Relaxed crystal structures

AgBiS2 (P4/mmm), relaxed in r2SCAN+rVV10:
{"group": "P4/mmm", "cell": {"a": 3.988, "c": 5.51}, "sites": [["Ag", "1a", 0, 0, 0], ["Bi", "1d", 0.5, 0.5, 0.5], ["S", "1b", 0, 0, 0.5], ["S", "1c", 0.5, 0.5, 0]]}

BiCuSe2 (P-3m1), relaxed in r2SCAN+rVV10:
{"group": "P-3m1", "cell": {"a": 4.076, "c": 13.346}, "sites": [["Cu", "2d", "2/3", "1/3", 0.0607], ["Se", "2d", "1/3", "2/3", 0.123], ["Bi", "2c", 0, 0, 0.2753], ["Se", "2d", "2/3", "1/3", 0.3926]]}

BiAuSe2 (P2/m), relaxed in r2SCAN+rVV10:
{"group": "P2/m", "cell": {"a": 7.455, "b": 4.136, "c": 13.528, "beta": 91.81}, "sites": [["Au", "1a", 0, 0, 0], ["Au", "1d", 0.5, 0, 0], ["Au", "2n", 0.2582, 0.5, 0.0316], ["Se", "2m", 0.1659, 0, 0.1586], ["Se", "2n", 0.6523, 0.5, 0.1499], ["Bi", "2m", 0.505, 0, 0.2916], ["Bi", "2n", -0.0133, 0.5, 0.2862], ["Se", "2m", 0.8337, 0, 0.4022], ["Se", "2n", 0.3275, 0.5, 0.3986]]}

BiCuSe2 (P3m1), relaxed in r2SCAN+rVV10:
{"group": "P3m1", "cell": {"a": 4.105, "c": 13.175}, "sites": [["Se", "1c", "2/3", "1/3", 0], ["Cu", "1b", "1/3", "2/3", 0.0207], ["Cu", "1c", "2/3", "1/3", 0.1763], ["Se", "1b", "1/3", "2/3", 0.2473], ["Bi", "1a", 0, 0, 0.3858], ["Se", "1c", "2/3", "1/3", 0.518], ["Bi", "1b", "1/3", "2/3", 0.6791], ["Se", "1a", 0, 0, 0.7946]]}

Bi2Cu2Se5 (P3m1), no spin, relaxed in r2SCAN+rVV10:
{"group": "P3m1", "cell": {"a": 4.012, "c": 16.18}, "sites": [["Se", "1c", "2/3", "1/3", 0], ["Cu", "1b", "1/3", "2/3", 0.0411], ["Cu", "1c", "2/3", "1/3", 0.1487], ["Se", "1b", "1/3", "2/3", 0.1898], ["Se", "1c", "2/3", "1/3", 0.373], ["Bi", "1a", 0, 0, 0.4733], ["Se", "1b", "1/3", "2/3", 0.5966], ["Bi", "1c", "2/3", "1/3", 0.7197], ["Se", "1a", 0, 0, 0.8199]]}

AgBiS2 (R-3m), relaxed in r2SCAN+rVV10:
{"group": "R-3m", "cell": {"a": 4.049, "c": 113.943}, "sites": [["Ag", "6c", 0, 0, 0.6738], ["S", "6c", 0, 0, 0.3508], ["Bi", "6c", 0, 0, 0.0331], ["S", "6c", 0, 0, 0.7127], ["Ag", "6c", 0, 0, 0.3951], ["S", "6c", 0, 0, 0.0722], ["Bi", "6c", 0, 0, 0.7543], ["S", "6c", 0, 0, 0.434], ["Ag", "6c", 0, 0, 0.1168], ["S", "6c", 0, 0, 0.7933], ["Bi", "6c", 0, 0, 0.4759], ["S", "6c", 0, 0, 0.155]]}

AgBiS2 (P-3m1), relaxed in r2SCAN+rVV10:
{"group": "P-3m1", "cell": {"a": 4.067, "c": 40.098}, "sites": [["Ag", "2d", "1/3", "2/3", 0.0204], ["Ag", "2d", "1/3", "2/3", 0.1909], ["Ag", "2d", "1/3", "2/3", 0.3602], ["Bi", "2c", 0, 0, 0.0935], ["Bi", "2c", 0, 0, 0.2621], ["Bi", "2c", 0, 0, 0.4316], ["S", "2d", "1/3", "2/3", 0.1286], ["S", "2d", "1/3", "2/3", 0.2976], ["S", "2d", "1/3", "2/3", 0.4668], ["S", "2d", "1/3", "2/3", 0.6141], ["S", "2d", "1/3", "2/3", 0.7822], ["S", "2d", "1/3", "2/3", 0.9512]]}

AgBiO2 (R-3m), relaxed in r2SCAN+rVV10:
{"group": "R-3m", "cell": {"a": 3.629, "c": 19.077}, "sites": [["Ag", "3a", 0, 0, 0], ["Bi", "3b", 0, 0, 0.5], ["O", "6c", 0, 0, 0.1076]]}

AgBiS2 (P-3m1), no spin, relaxed in r2SCAN+rVV10:
{"group": "P-3m1", "cell": {"a": 4.061, "c": 67.373}, "sites": [["Ag", "2d", "1/3", "2/3", 0.0121], ["Ag", "2d", "1/3", "2/3", 0.1137], ["Ag", "2d", "1/3", "2/3", 0.2145], ["Ag", "2d", "1/3", "2/3", 0.3153], ["Ag", "2d", "1/3", "2/3", 0.4164], ["S", "2d", "2/3", "1/3", 0.0293], ["S", "2d", "2/3", "1/3", 0.1303], ["S", "2d", "2/3", "1/3", 0.2312], ["S", "2d", "2/3", "1/3", 0.332], ["S", "2d", "2/3", "1/3", 0.4322], ["Bi", "2c", 0, 0, 0.0558], ["Bi", "2c", 0, 0, 0.1563], ["Bi", "2c", 0, 0, 0.2571], ["Bi", "2c", 0, 0, 0.358], ["Bi", "2c", 0, 0, 0.4592], ["S", "2d", "1/3", "2/3", 0.0768], ["S", "2d", "1/3", "2/3", 0.1776], ["S", "2d", "1/3", "2/3", 0.2784], ["S", "2d", "1/3", "2/3", 0.3793], ["S", "2d", "1/3", "2/3", 0.4803]]}
